Relaxed structures from a DFT study of interstitial H in amorphous In-Ga oxide (In:Ga = 1:5)

They can include metastable forms and reference structures, such as a clean host or a free molecule. Learned potentials proposed many of the starting structures, and made any amorphous part.

A periodic cell (Ga60HIn12O108, charge +1), relaxed in HSE06:
181
Lattice="12.9771 0 0 0 12.9771 0 0 0 12.9771" pbc="T T T"
Ga 7.934 1.991 0.059
O 6.482 3.197 0.069
O 4.188 4.337 0.145
Ga 11.483 7.226 0.117
Ga 2.649 8.191 0.123
Ga 8.347 9.328 0.122
O 12.362 10.021 0.124
O 11.275 5.302 0.17
O 11.974 2.403 0.275
Ga 12.847 4.088 0.438
In 10.843 11.399 0.436
Ga 4.985 5.914 0.642
O 1.558 3.123 0.658
O 8.416 5.674 0.729
O 2.188 12.699 0.684
O 9.456 2.738 0.935
Ga 2.486 4.839 0.914
O 3.277 6.633 0.863
O 10.026 8.05 0.871
O 5.034 12.174 0.891
Ga 9.827 4.542 1.111
O 4.018 1.656 1.163
In 7.332 12.052 1.183
O 7.532 8.137 1.368
Ga 5.586 2.524 1.532
O 12.664 7.681 1.547
O 1.978 9.284 1.509
O 9.007 10.589 1.501
O 6.994 1.211 1.74
Ga 10.956 1.696 1.663
O 4.777 9.443 1.686
Ga 0.055 9.56 1.85
Ga 2.498 2.326 1.976
Ga 9.007 6.989 2.005
O 10.825 12.853 1.974
O 12.903 4.707 2.239
O 5.617 6.372 2.285
Ga 5.999 8.229 2.289
O 0.328 11.434 2.411
Ga 1.819 12.412 2.431
O 3.074 4.013 2.577
Ga 3.274 9.692 2.713
Ga 4.874 12.334 2.729
O 9.832 5.368 2.801
Ga 0.073 6.46 2.825
O 6.145 3.553 2.933
O 11.328 10.118 2.981
O 6.505 11.506 3.035
Ga 9.533 9.75 3.101
O 3.262 11.485 3.192
O 1.813 1.131 3.255
O 11.636 2.216 3.276
O 1.895 6.334 3.274
Ga 11.757 11.933 3.425
O 9.141 7.994 3.596
O 4.989 0.845 3.749
Ga 5.862 5.172 3.698
In 7.078 1.849 3.861
O 8.973 2.564 3.865
O 0.754 8.741 4.018
In 12.431 3.954 4.141
O 6.333 8.475 4.061
Ga 2.657 4.858 4.195
O 3.558 8.717 4.263
O 7.404 5.835 4.529
O 12.29 6.072 4.48
Ga 2.085 7.616 4.576
O 8.789 10.596 4.582
Ga 10.393 1.738 4.708
In 9.181 4.615 4.681
O 10.821 12.916 4.738
O 1.417 3.579 4.818
O 4.402 5.21 4.802
Ga 7.796 7.624 4.829
Ga 7.167 11.466 4.753
Ga 1.554 1.733 5.049
O 12.83 11.476 5.032
O 7.483 0.259 5.177
Ga 5.088 9.006 5.339
Ga 12.835 9.683 5.28
Ga 4.756 1.119 5.537
O 10.911 3.467 5.498
O 5.859 2.57 5.555
O 5.746 10.694 5.675
O 2.297 6.321 5.86
O 0.062 1.27 5.989
Ga 11.661 6.844 6.042
O 11.409 8.698 5.958
H 2.913 10.556 5.994
O 2.989 1.286 6.081
O 8.388 3.69 6.348
Ga 11.846 12.498 6.277
O 10.106 5.961 6.445
O 8.058 8.484 6.389
O 5.352 7.755 6.648
In 9.35 10.034 6.553
O 3.478 10.088 6.62
O 9.874 1.323 6.679
In 4.33 5.98 6.774
Ga 8.206 0.563 6.869
O 0.826 9.722 6.935
O 5 0.042 6.989
Ga 6.758 3.229 6.987
Ga 10.052 3.1 7.222
O 10.952 11.054 7.159
O 8.134 11.761 7.275
Ga 4.811 11.273 7.371
O 12.81 6.568 7.459
O 5.738 4.602 7.732
Ga 1.567 6.082 7.716
Ga 0.067 1.63 7.836
O 3.005 4.811 7.944
Ga 2.312 9.264 7.872
Ga 3.326 0.815 7.962
O 7.293 1.731 8.021
O 12.378 12.895 8.049
O 11.831 2.989 8.139
In 6.878 8.327 8.145
In 12.074 9.603 8.129
O 2.666 7.504 8.172
Ga 9.747 5.923 8.271
O 8.119 6.644 8.541
O 5.861 10.288 8.492
O 1.763 1.777 8.556
O 4.527 1.999 8.713
O 9.286 4 8.692
O 3.327 12.057 8.659
O 10.777 8.052 8.78
Ga 7.434 11.156 8.861
O 8.482 9.661 8.951
Ga 4.04 3.737 9.052
In 6.746 5.429 9.438
O 11.147 5.573 9.526
O 5.722 7.27 9.543
O 0.401 8.665 9.519
Ga 12.25 7.065 9.576
O 2.948 9.527 9.575
O 0.981 6.137 9.72
Ga 11.852 3.893 9.755
Ga 11.861 12.457 9.776
In 6.306 1.386 9.869
Ga 2.092 7.809 10.1
O 11.703 10.617 10.053
O 7.381 12.46 10.119
O 5.538 3.936 10.238
Ga 2.907 11.22 10.285
O 12.84 1.047 10.364
Ga 1.582 2.132 10.414
In 9.879 9.034 10.432
O 10.344 0.261 10.544
Ga 9.008 3.496 10.462
O 2.967 3.562 10.632
O 0.446 3.636 10.661
O 8.194 5.094 10.936
O 3.241 6.527 10.902
O 10.708 3.054 10.951
Ga 1.811 5.039 10.981
O 7.959 2.133 11.064
Ga 4.822 7.458 11.082
O 1.187 11.219 11.066
Ga 8.859 12.411 11.222
Ga 0.046 9.622 11.313
O 2.299 0.8 11.448
O 11.641 7.927 11.37
O 5.035 1.409 11.568
Ga 11.526 1.485 11.631
O 8.396 8.114 11.632
O 4.068 11.586 11.655
Ga 4.962 3.25 11.846
O 1.419 8.387 11.803
O 9.476 10.688 11.834
Ga 7.88 6.43 12.153
O 5.992 6.522 12.23
O 4.23 8.829 12.181
Ga 0.986 12.667 12.224
O 12.144 12.818 12.504
Ga 3.847 0.303 12.617
O 1.122 5.381 12.684
O 6.847 10.475 12.804
O 8.558 0.186 12.87
Ga 5.007 10.442 12.851

A periodic cell (Ga60HIn12O108, charge -1), relaxed in r2SCAN:
181
Lattice="12.9771 0 0 0 12.9771 0 0 0 12.9771" pbc="T T T"
Ga 7.894 2.008 0.071
O 6.429 3.205 0.099
O 11.22 5.31 0.107
Ga 11.415 7.239 0.082
Ga 2.587 8.193 0.064
Ga 8.355 9.332 0.099
O 4.128 4.372 0.151
O 12.381 10.081 0.189
O 11.943 2.441 0.321
Ga 12.825 4.138 0.412
In 10.822 11.389 0.526
Ga 4.944 5.944 0.625
O 1.532 3.147 0.674
O 8.348 5.671 0.731
O 2.209 12.665 0.733
O 9.415 2.758 0.936
Ga 2.43 4.889 0.943
O 3.24 6.679 0.877
O 9.974 8.053 0.895
O 5.04 12.172 0.956
Ga 9.791 4.564 1.076
O 3.985 1.691 1.202
In 7.33 12.053 1.21
O 7.465 8.122 1.305
O 12.694 7.655 1.369
O 1.997 9.377 1.389
O 8.965 10.574 1.53
Ga 5.575 2.51 1.581
Ga 10.901 1.732 1.705
O 4.786 9.473 1.695
O 6.984 1.217 1.777
Ga 0.077 9.539 1.883
Ga 2.473 2.388 2.022
Ga 8.934 6.988 2.009
O 10.759 12.898 2.018
O 12.932 4.809 2.188
O 5.602 6.357 2.271
Ga 5.977 8.225 2.305
O 0.318 11.521 2.425
Ga 1.854 12.419 2.498
O 3.029 4.088 2.613
Ga 3.232 9.633 2.693
O 9.819 5.366 2.778
Ga 0.092 6.603 2.802
Ga 4.918 12.224 2.82
O 11.282 10.193 2.889
O 6.145 3.527 2.985
Ga 9.529 9.737 3.147
O 6.606 11.491 3.092
O 3.272 11.432 3.223
O 1.838 1.154 3.297
O 11.667 2.23 3.291
O 1.864 6.44 3.364
Ga 11.759 11.959 3.442
O 9.037 7.99 3.587
O 0.536 8.729 3.609
Ga 5.839 5.171 3.699
O 4.997 0.764 3.815
O 9.002 2.538 3.848
In 7.088 1.821 3.919
In 12.413 4.03 4.071
O 6.247 8.482 4.076
O 3.506 8.617 4.188
Ga 2.62 4.95 4.263
O 12.241 6.115 4.42
O 7.385 5.838 4.513
In 9.164 4.634 4.674
Ga 1.932 7.726 4.739
O 8.967 10.557 4.703
Ga 10.429 1.769 4.753
O 1.368 3.602 4.813
O 4.421 5.155 4.826
Ga 7.368 11.425 4.8
O 10.844 12.933 4.774
Ga 7.698 7.643 4.863
Ga 1.52 1.777 5.069
Ga 12.754 9.559 5.096
O 12.819 11.385 5.064
O 7.532 0.243 5.239
Ga 4.931 9.02 5.368
O 10.923 3.512 5.498
Ga 4.731 1.048 5.594
O 5.842 2.487 5.62
O 5.914 10.648 5.618
O 11.263 8.627 5.666
O 2.304 6.172 5.85
O 0.062 1.233 6.029
Ga 11.585 6.837 5.981
O 2.969 1.363 6.115
O 1.186 8.781 6.09
O 8.356 3.644 6.312
Ga 11.83 12.444 6.301
O 10.044 5.934 6.43
O 8.074 8.47 6.41
O 5.433 7.678 6.568
O 3.698 9.982 6.596
O 9.924 1.389 6.713
In 9.641 9.723 6.725
In 4.337 5.958 6.791
Ga 8.292 0.566 6.918
Ga 6.756 3.194 7.025
O 4.809 12.92 7.091
Ga 10.042 3.2 7.235
O 11.179 10.91 7.224
Ga 4.989 11.131 7.165
O 8.31 11.773 7.319
O 12.764 6.445 7.364
Ga 2.346 9.278 7.597
Ga 1.579 6.03 7.658
O 5.714 4.537 7.774
Ga 12.975 1.681 7.86
Ga 3.239 0.883 7.97
O 3.023 4.762 7.966
O 7.288 1.693 8.056
O 2.64 7.497 8.107
In 6.831 8.34 8.126
O 12.265 12.961 8.106
O 11.811 3.074 8.164
Ga 9.718 6.103 8.29
In 12.959 10.343 8.254
H 2.123 11.756 8.354
O 8.004 6.623 8.493
O 5.924 10.331 8.517
O 1.698 1.854 8.585
O 10.586 7.899 8.589
O 9.213 4.049 8.695
O 4.494 1.951 8.768
Ga 7.523 11.179 8.847
O 8.521 9.646 8.936
O 2.853 12.19 8.852
Ga 4.043 3.715 9.079
Ga 12.236 7.061 9.149
In 6.703 5.418 9.472
O 5.639 7.261 9.502
O 0.28 8.584 9.466
O 2.975 9.478 9.524
O 11.127 5.615 9.559
O 0.97 6.07 9.597
Ga 11.846 3.959 9.802
In 6.3 1.379 9.919
Ga 11.776 12.535 9.872
Ga 2.029 7.821 9.976
O 11.746 10.684 10.091
O 7.374 12.447 10.151
O 5.536 3.879 10.279
In 9.938 9.01 10.344
O 12.779 1.111 10.39
Ga 1.535 2.14 10.474
Ga 8.984 3.53 10.459
Ga 2.867 11.025 10.456
O 10.266 0.334 10.599
O 2.954 3.551 10.668
O 0.414 3.656 10.745
O 3.18 6.544 10.874
O 10.68 3.101 10.977
Ga 1.799 5.075 10.954
O 8.166 5.119 10.965
Ga 4.753 7.492 11.041
O 7.939 2.163 11.09
O 1.171 11.14 11.198
Ga 8.834 12.383 11.276
O 11.548 8.084 11.412
Ga 12.914 9.553 11.395
O 2.232 0.814 11.529
O 5 1.388 11.619
O 8.384 8.128 11.593
Ga 11.486 1.539 11.691
O 1.373 8.358 11.726
O 4.079 11.591 11.688
Ga 4.882 3.238 11.886
O 9.489 10.685 11.852
O 5.935 6.535 12.188
Ga 7.832 6.476 12.161
O 4.19 8.857 12.162
Ga 0.957 12.627 12.311
O 12.106 12.832 12.519
Ga 3.812 0.302 12.683
O 1.108 5.42 12.661
O 6.846 10.492 12.784
O 8.535 0.207 12.899
Ga 5.008 10.433 12.903

A periodic cell (Ga60HIn12O108, charge -1), relaxed in HSE06:
181
Lattice="12.9771 0 0 0 12.9771 0 0 0 12.9771" pbc="T T T"
Ga 7.903 2.005 0.07
O 6.434 3.184 0.109
O 4.136 4.369 0.137
O 11.213 5.32 0.132
Ga 11.402 7.248 0.102
Ga 2.586 8.196 0.063
Ga 8.356 9.329 0.112
O 12.385 10.097 0.207
O 11.932 2.459 0.313
Ga 12.819 4.148 0.43
In 10.829 11.396 0.522
Ga 4.931 5.947 0.623
O 1.521 3.145 0.691
O 8.352 5.677 0.721
O 2.2 12.686 0.731
O 9.416 2.756 0.94
Ga 2.434 4.871 0.919
O 3.227 6.668 0.862
O 9.965 8.056 0.919
O 5.042 12.175 0.949
Ga 9.782 4.565 1.084
O 3.991 1.692 1.2
In 7.33 12.046 1.205
O 7.463 8.125 1.32
O 12.684 7.658 1.381
O 1.999 9.362 1.403
O 8.969 10.581 1.528
Ga 5.585 2.489 1.588
Ga 10.913 1.729 1.697
O 4.787 9.469 1.695
O 6.989 1.205 1.791
Ga 0.078 9.539 1.893
Ga 2.482 2.39 2.02
Ga 8.923 6.986 2.015
O 10.772 12.897 2.014
O 12.926 4.818 2.199
O 5.595 6.355 2.266
Ga 5.972 8.223 2.312
O 0.328 11.517 2.45
Ga 1.856 12.426 2.492
O 3.026 4.093 2.599
Ga 3.239 9.641 2.692
O 9.782 5.363 2.784
Ga 0.092 6.611 2.814
Ga 4.92 12.232 2.808
O 11.28 10.196 2.896
O 6.142 3.512 2.989
Ga 9.53 9.734 3.136
O 6.602 11.494 3.08
O 3.276 11.44 3.203
O 1.849 1.159 3.295
O 11.648 2.249 3.284
O 1.86 6.442 3.38
Ga 11.761 11.953 3.445
O 9.026 7.998 3.587
O 0.525 8.714 3.611
Ga 5.849 5.165 3.683
O 5.003 0.756 3.822
In 7.089 1.81 3.921
O 8.987 2.539 3.872
In 12.416 4.029 4.071
O 6.235 8.462 4.085
Ga 2.624 4.951 4.25
O 3.504 8.632 4.19
O 12.232 6.106 4.418
O 7.385 5.837 4.51
In 9.159 4.627 4.68
Ga 1.945 7.728 4.744
O 8.956 10.555 4.691
Ga 10.426 1.772 4.751
O 1.371 3.606 4.796
O 4.428 5.135 4.807
Ga 7.357 11.42 4.785
O 10.868 12.944 4.775
Ga 7.696 7.642 4.865
Ga 1.537 1.784 5.066
Ga 12.759 9.546 5.1
O 12.807 11.367 5.07
O 7.529 0.23 5.238
Ga 4.927 9.007 5.38
O 10.923 3.512 5.489
Ga 4.736 1.048 5.597
O 5.864 2.47 5.624
O 5.911 10.638 5.608
O 11.269 8.62 5.68
O 2.339 6.179 5.853
O 0.089 1.228 6.022
Ga 11.588 6.828 5.98
O 2.984 1.384 6.116
O 1.197 8.784 6.08
O 8.363 3.658 6.323
Ga 11.836 12.427 6.301
O 10.054 5.927 6.436
O 8.076 8.477 6.409
O 5.427 7.664 6.58
O 3.704 9.977 6.606
O 9.908 1.396 6.7
In 9.638 9.736 6.691
In 4.368 5.921 6.759
Ga 8.29 0.557 6.914
Ga 6.77 3.186 7.026
O 4.792 12.908 7.083
Ga 10.044 3.198 7.229
O 11.172 10.901 7.226
Ga 4.999 11.125 7.155
O 12.783 6.446 7.349
O 8.319 11.771 7.327
Ga 2.336 9.296 7.599
Ga 1.605 6.049 7.655
Ga 0.004 1.677 7.84
O 5.736 4.531 7.768
Ga 3.244 0.886 7.97
O 3.054 4.784 7.966
O 7.284 1.68 8.054
O 2.617 7.528 8.123
In 6.842 8.334 8.125
O 12.252 12.969 8.092
O 11.811 3.058 8.152
Ga 9.718 6.099 8.29
In 12.938 10.323 8.273
H 2.115 11.766 8.36
O 8 6.612 8.477
O 5.945 10.326 8.496
O 1.696 1.847 8.577
O 10.585 7.88 8.613
O 9.229 4.043 8.695
O 4.501 1.95 8.771
Ga 7.536 11.168 8.848
O 2.833 12.205 8.859
O 8.524 9.636 8.952
Ga 4.038 3.712 9.085
Ga 12.245 7.044 9.122
In 6.694 5.428 9.462
O 11.14 5.603 9.543
O 5.67 7.278 9.529
O 0.255 8.575 9.487
O 2.959 9.498 9.533
O 0.975 6.068 9.582
Ga 11.838 3.944 9.786
In 6.308 1.365 9.918
Ga 11.768 12.543 9.855
Ga 2.017 7.839 9.979
O 11.754 10.7 10.092
O 7.386 12.442 10.145
O 5.52 3.907 10.279
O 12.782 1.095 10.393
In 9.934 8.992 10.35
Ga 1.535 2.143 10.461
Ga 8.98 3.535 10.454
Ga 2.851 11.038 10.462
O 10.271 0.328 10.613
O 2.937 3.56 10.647
O 0.409 3.648 10.716
Ga 1.786 5.074 10.936
O 3.168 6.564 10.873
O 10.674 3.093 10.965
O 8.152 5.125 10.95
Ga 4.745 7.495 11.045
O 7.926 2.177 11.086
O 1.166 11.148 11.216
Ga 8.838 12.377 11.279
O 11.527 8.117 11.45
Ga 12.906 9.558 11.412
O 2.228 0.827 11.529
O 5.001 1.394 11.606
O 8.396 8.125 11.613
Ga 11.495 1.542 11.686
O 1.369 8.372 11.733
O 4.071 11.594 11.692
Ga 4.913 3.239 11.886
O 9.495 10.691 11.861
O 5.928 6.546 12.199
Ga 7.821 6.474 12.156
O 4.19 8.859 12.169
Ga 0.952 12.643 12.308
O 12.108 12.856 12.544
O 1.107 5.396 12.648
Ga 3.807 0.308 12.674
O 6.846 10.489 12.794
O 8.508 0.206 12.891
Ga 5.009 10.436 12.901

A periodic cell (Ga60HIn12O108, charge -1), relaxed in r2SCAN:
181
Lattice="12.9771 0 0 0 12.9771 0 0 0 12.9771" pbc="T T T"
O 6.521 3.156 0.091
O 4.23 4.283 0.126
Ga 2.677 8.176 0.112
Ga 8.41 9.265 0.121
O 12.398 10.045 0.119
Ga 7.988 1.973 0.237
O 11.263 5.268 0.162
Ga 11.474 7.19 0.152
O 12.012 2.376 0.32
Ga 12.862 4.082 0.386
In 10.767 11.396 0.364
O 1.579 3.125 0.603
Ga 5.005 5.867 0.672
O 2.167 12.755 0.688
O 8.399 5.601 0.805
Ga 2.514 4.822 0.883
O 3.299 6.608 0.853
O 10.027 7.988 0.944
O 5.109 12.193 0.923
O 9.513 2.719 1.041
O 4.025 1.648 1.159
Ga 9.863 4.525 1.178
In 7.369 11.984 1.164
O 7.525 8.091 1.386
O 12.698 7.677 1.517
O 2.001 9.285 1.491
Ga 5.578 2.519 1.561
O 8.995 10.56 1.586
Ga 11.011 1.653 1.713
O 4.783 9.436 1.695
O 7.023 1.202 1.774
Ga 0.067 9.566 1.846
Ga 2.482 2.312 1.942
O 10.828 12.815 1.995
Ga 8.973 6.95 2.067
O 12.892 4.702 2.206
O 5.605 6.358 2.32
Ga 6.004 8.224 2.334
O 0.34 11.423 2.434
Ga 1.821 12.411 2.432
O 3.078 3.995 2.562
Ga 3.272 9.697 2.727
Ga 0.097 6.458 2.795
Ga 4.915 12.333 2.75
O 6.182 3.558 2.932
O 9.868 5.346 2.866
O 11.363 10.069 3.015
Ga 9.567 9.7 3.138
O 6.542 11.497 3.055
O 1.767 1.146 3.22
O 3.285 11.5 3.169
O 11.655 2.183 3.334
O 1.908 6.34 3.251
Ga 11.746 11.905 3.441
O 5.008 0.882 3.717
Ga 5.843 5.153 3.731
O 9.109 7.961 3.652
In 7.095 1.831 3.902
O 8.986 2.568 3.9
O 0.755 8.753 3.968
In 12.342 4 4.12
O 6.292 8.52 4.102
Ga 2.632 4.856 4.181
O 3.586 8.669 4.22
O 12.273 6.113 4.445
O 7.379 5.837 4.551
Ga 2.087 7.637 4.559
O 8.884 10.581 4.629
In 9.137 4.617 4.749
Ga 7.264 11.452 4.741
Ga 10.39 1.73 4.778
O 1.331 3.646 4.775
O 4.371 5.163 4.811
O 10.789 12.895 4.774
Ga 7.721 7.644 4.882
Ga 1.48 1.798 4.99
O 12.829 11.483 5.045
O 7.547 0.238 5.205
Ga 12.883 9.684 5.278
Ga 5.007 9.07 5.442
Ga 4.683 1.188 5.5
O 5.877 2.568 5.547
O 10.88 3.486 5.544
O 5.976 10.646 5.748
O 12.974 1.323 5.949
O 2.295 6.36 5.853
O 2.97 1.586 5.971
Ga 11.659 6.847 6.026
O 11.428 8.703 5.965
Ga 11.842 12.484 6.297
O 8.33 3.659 6.407
O 8.144 8.418 6.449
O 10.103 5.962 6.478
O 5.474 7.67 6.589
O 3.738 10.008 6.623
In 9.386 10.015 6.619
O 9.843 1.353 6.736
In 4.335 5.98 6.782
Ga 8.186 0.557 6.929
O 0.874 9.608 6.907
O 4.843 12.97 6.862
Ga 6.704 3.145 7.059
O 11.018 11.023 7.217
Ga 9.997 3.142 7.283
Ga 4.95 11.224 7.321
O 12.789 6.529 7.437
O 8.237 11.773 7.392
H 2.017 12.491 7.465
O 5.725 4.579 7.716
Ga 1.553 6.111 7.701
Ga 2.492 9.31 7.712
Ga 3.026 0.685 7.783
Ga 0.009 1.712 7.786
O 2.972 4.843 7.921
O 12.28 0.024 8.047
O 7.121 1.6 8.077
In 12.133 9.523 8.128
O 11.766 3.045 8.174
O 2.668 7.53 8.181
In 6.888 8.301 8.164
Ga 9.818 6.071 8.319
O 1.641 1.964 8.546
O 4.268 2.004 8.48
O 5.975 10.256 8.537
O 8.15 6.654 8.649
O 9.197 3.994 8.759
O 10.784 7.957 8.799
Ga 3.956 3.72 9.018
O 8.585 9.614 8.962
Ga 7.547 11.105 8.964
O 4.002 12.299 9.114
In 6.776 5.349 9.415
In 5.583 0.784 9.541
O 5.696 7.197 9.517
O 2.914 9.626 9.497
O 11.124 5.553 9.608
O 0.369 8.637 9.583
O 0.964 6.112 9.709
Ga 12.257 7.03 9.715
Ga 11.85 3.889 9.815
Ga 11.845 12.451 9.752
Ga 2.114 7.88 10.049
O 11.746 10.623 10.06
O 7.239 12.468 10.129
O 5.45 3.949 10.199
Ga 3.029 11.248 10.328
O 12.864 0.997 10.422
Ga 1.559 2.158 10.413
O 10.349 0.294 10.525
Ga 9.01 3.458 10.512
In 9.899 8.965 10.495
O 2.904 3.577 10.603
O 0.384 3.636 10.815
O 3.212 6.546 10.889
O 10.715 3.034 11.01
O 8.103 4.961 11.03
Ga 1.817 5.07 10.986
O 1.253 11.257 11.045
Ga 8.624 0.237 11.052
Ga 4.84 7.392 11.081
O 8.103 2.031 11.227
Ga 0.102 9.692 11.327
O 2.327 0.824 11.434
O 11.64 7.845 11.412
O 5.027 1.351 11.525
O 8.38 7.983 11.64
Ga 11.555 1.472 11.674
Ga 5.088 3.194 11.812
O 1.463 8.429 11.784
O 4.039 11.524 11.821
O 9.543 10.382 11.982
Ga 7.868 6.343 12.206
O 5.987 6.458 12.245
O 4.267 8.783 12.168
Ga 0.984 12.707 12.185
O 12.136 12.808 12.535
Ga 3.852 0.293 12.659
O 1.13 5.426 12.697
O 6.863 10.394 12.821
O 8.647 0.143 12.907
Ga 5.037 10.38 12.917

A periodic cell (Ga60HIn12O108, charge -1), relaxed in HSE06:
181
Lattice="12.9771 0 0 0 12.9771 0 0 0 12.9771" pbc="T T T"
O 6.52 3.149 0.093
O 4.229 4.273 0.116
Ga 2.673 8.169 0.121
Ga 8.409 9.265 0.117
O 12.398 10.055 0.119
Ga 7.985 1.971 0.242
O 11.263 5.265 0.195
Ga 11.471 7.186 0.162
O 11.997 2.394 0.309
In 10.773 11.393 0.345
Ga 12.855 4.091 0.421
O 1.559 3.117 0.633
Ga 4.987 5.861 0.659
O 2.169 12.765 0.724
O 8.406 5.593 0.782
Ga 2.514 4.796 0.864
O 3.286 6.592 0.851
O 5.118 12.195 0.933
O 9.512 2.708 1.04
O 10.028 7.982 0.959
In 7.367 11.977 1.141
O 4.033 1.644 1.177
Ga 9.856 4.515 1.184
O 7.527 8.084 1.379
O 12.69 7.673 1.538
O 1.996 9.262 1.514
Ga 5.586 2.512 1.56
O 8.997 10.559 1.568
Ga 11.019 1.643 1.697
O 4.791 9.43 1.701
O 7.019 1.204 1.782
Ga 0.061 9.566 1.838
Ga 2.484 2.296 1.946
O 10.846 12.806 1.975
Ga 8.967 6.938 2.056
O 12.887 4.707 2.232
O 5.611 6.34 2.298
Ga 6.005 8.205 2.319
O 0.359 11.413 2.448
O 3.08 3.985 2.546
Ga 1.838 12.4 2.462
Ga 3.278 9.685 2.726
Ga 0.085 6.461 2.826
Ga 4.936 12.317 2.759
O 6.163 3.536 2.946
O 9.829 5.335 2.864
O 11.369 10.067 2.972
O 6.575 11.495 3.027
Ga 9.582 9.678 3.099
O 1.786 1.137 3.237
O 3.304 11.482 3.169
O 11.638 2.2 3.314
O 1.895 6.323 3.283
Ga 11.753 11.887 3.43
O 9.103 7.955 3.636
Ga 5.855 5.149 3.714
O 5.027 0.83 3.773
In 7.081 1.811 3.908
O 8.961 2.558 3.913
O 0.756 8.726 4.028
In 12.369 3.982 4.137
O 6.287 8.45 4.091
Ga 2.645 4.834 4.156
O 3.59 8.641 4.201
O 12.258 6.09 4.464
O 7.386 5.818 4.551
Ga 2.098 7.621 4.578
O 8.917 10.562 4.601
Ga 10.384 1.724 4.749
In 9.14 4.596 4.745
Ga 7.31 11.438 4.699
O 1.358 3.626 4.773
O 4.378 5.147 4.789
O 10.816 12.903 4.752
Ga 7.737 7.623 4.875
Ga 1.519 1.779 5.011
O 12.812 11.462 5.043
O 7.557 0.213 5.197
Ga 12.891 9.674 5.325
Ga 5.009 9.004 5.413
O 10.885 3.465 5.524
Ga 4.71 1.156 5.556
O 5.899 2.536 5.569
O 5.979 10.607 5.637
O 2.339 6.38 5.886
O 0.027 1.314 5.955
O 2.995 1.54 5.994
Ga 11.655 6.85 6.045
O 11.415 8.7 5.955
Ga 11.846 12.485 6.286
O 8.354 3.658 6.415
O 8.132 8.435 6.432
O 10.103 5.947 6.471
O 5.474 7.647 6.601
O 3.751 9.98 6.59
In 9.429 9.979 6.576
O 9.841 1.328 6.714
In 4.363 5.938 6.752
Ga 8.188 0.53 6.922
O 4.894 12.94 6.931
O 0.863 9.656 6.956
Ga 6.729 3.139 7.066
O 11.014 11.025 7.2
Ga 5.029 11.173 7.17
Ga 10.019 3.102 7.259
O 12.81 6.55 7.429
O 8.246 11.74 7.366
H 2.027 12.466 7.415
O 5.766 4.589 7.702
Ga 1.576 6.162 7.715
Ga 2.501 9.363 7.729
Ga 3.014 0.658 7.843
Ga 0.021 1.699 7.789
O 2.997 4.888 7.948
O 12.26 0.028 8.04
O 7.144 1.59 8.07
O 11.776 3.035 8.156
O 2.645 7.591 8.215
In 6.901 8.306 8.161
In 12.141 9.594 8.187
Ga 9.757 5.934 8.295
O 4.294 2.037 8.44
O 5.963 10.283 8.482
O 1.648 1.934 8.565
O 8.136 6.63 8.618
O 9.243 3.98 8.741
O 10.812 8.045 8.813
Ga 7.54 11.108 8.941
Ga 3.931 3.717 9.029
O 8.532 9.596 9.002
O 3.881 12.46 9.228
In 6.723 5.389 9.421
In 5.557 0.789 9.526
O 5.716 7.248 9.543
O 2.9 9.689 9.509
O 11.122 5.573 9.554
O 0.361 8.678 9.628
O 0.95 6.154 9.711
Ga 12.235 7.065 9.7
Ga 11.838 3.906 9.783
Ga 11.834 12.496 9.76
Ga 2.099 7.92 10.062
O 11.769 10.684 10.078
O 7.234 12.487 10.09
O 5.422 3.981 10.202
O 12.839 1.033 10.406
Ga 1.541 2.172 10.426
Ga 3.001 11.296 10.361
O 10.331 0.323 10.535
Ga 9.004 3.479 10.505
In 9.882 8.942 10.5
O 2.877 3.595 10.594
O 0.375 3.66 10.767
O 3.197 6.579 10.894
Ga 8.599 0.268 11.029
O 10.709 3.068 10.993
O 8.088 4.983 10.989
Ga 1.791 5.089 10.968
Ga 4.826 7.411 11.09
O 1.252 11.292 11.101
O 8.103 2.059 11.226
Ga 0.117 9.731 11.337
O 11.611 7.814 11.42
O 2.282 0.879 11.507
O 5.012 1.366 11.517
Ga 11.544 1.504 11.662
O 8.38 7.974 11.653
Ga 5.099 3.197 11.807
O 1.464 8.456 11.803
O 4.029 11.536 11.849
O 9.559 10.362 11.982
Ga 7.853 6.338 12.199
O 5.973 6.457 12.241
O 4.262 8.788 12.19
Ga 0.974 12.731 12.242
O 12.122 12.835 12.53
Ga 3.846 0.306 12.666
O 1.129 5.4 12.694
O 6.858 10.39 12.817
O 8.599 0.151 12.882
Ga 5.034 10.387 12.925
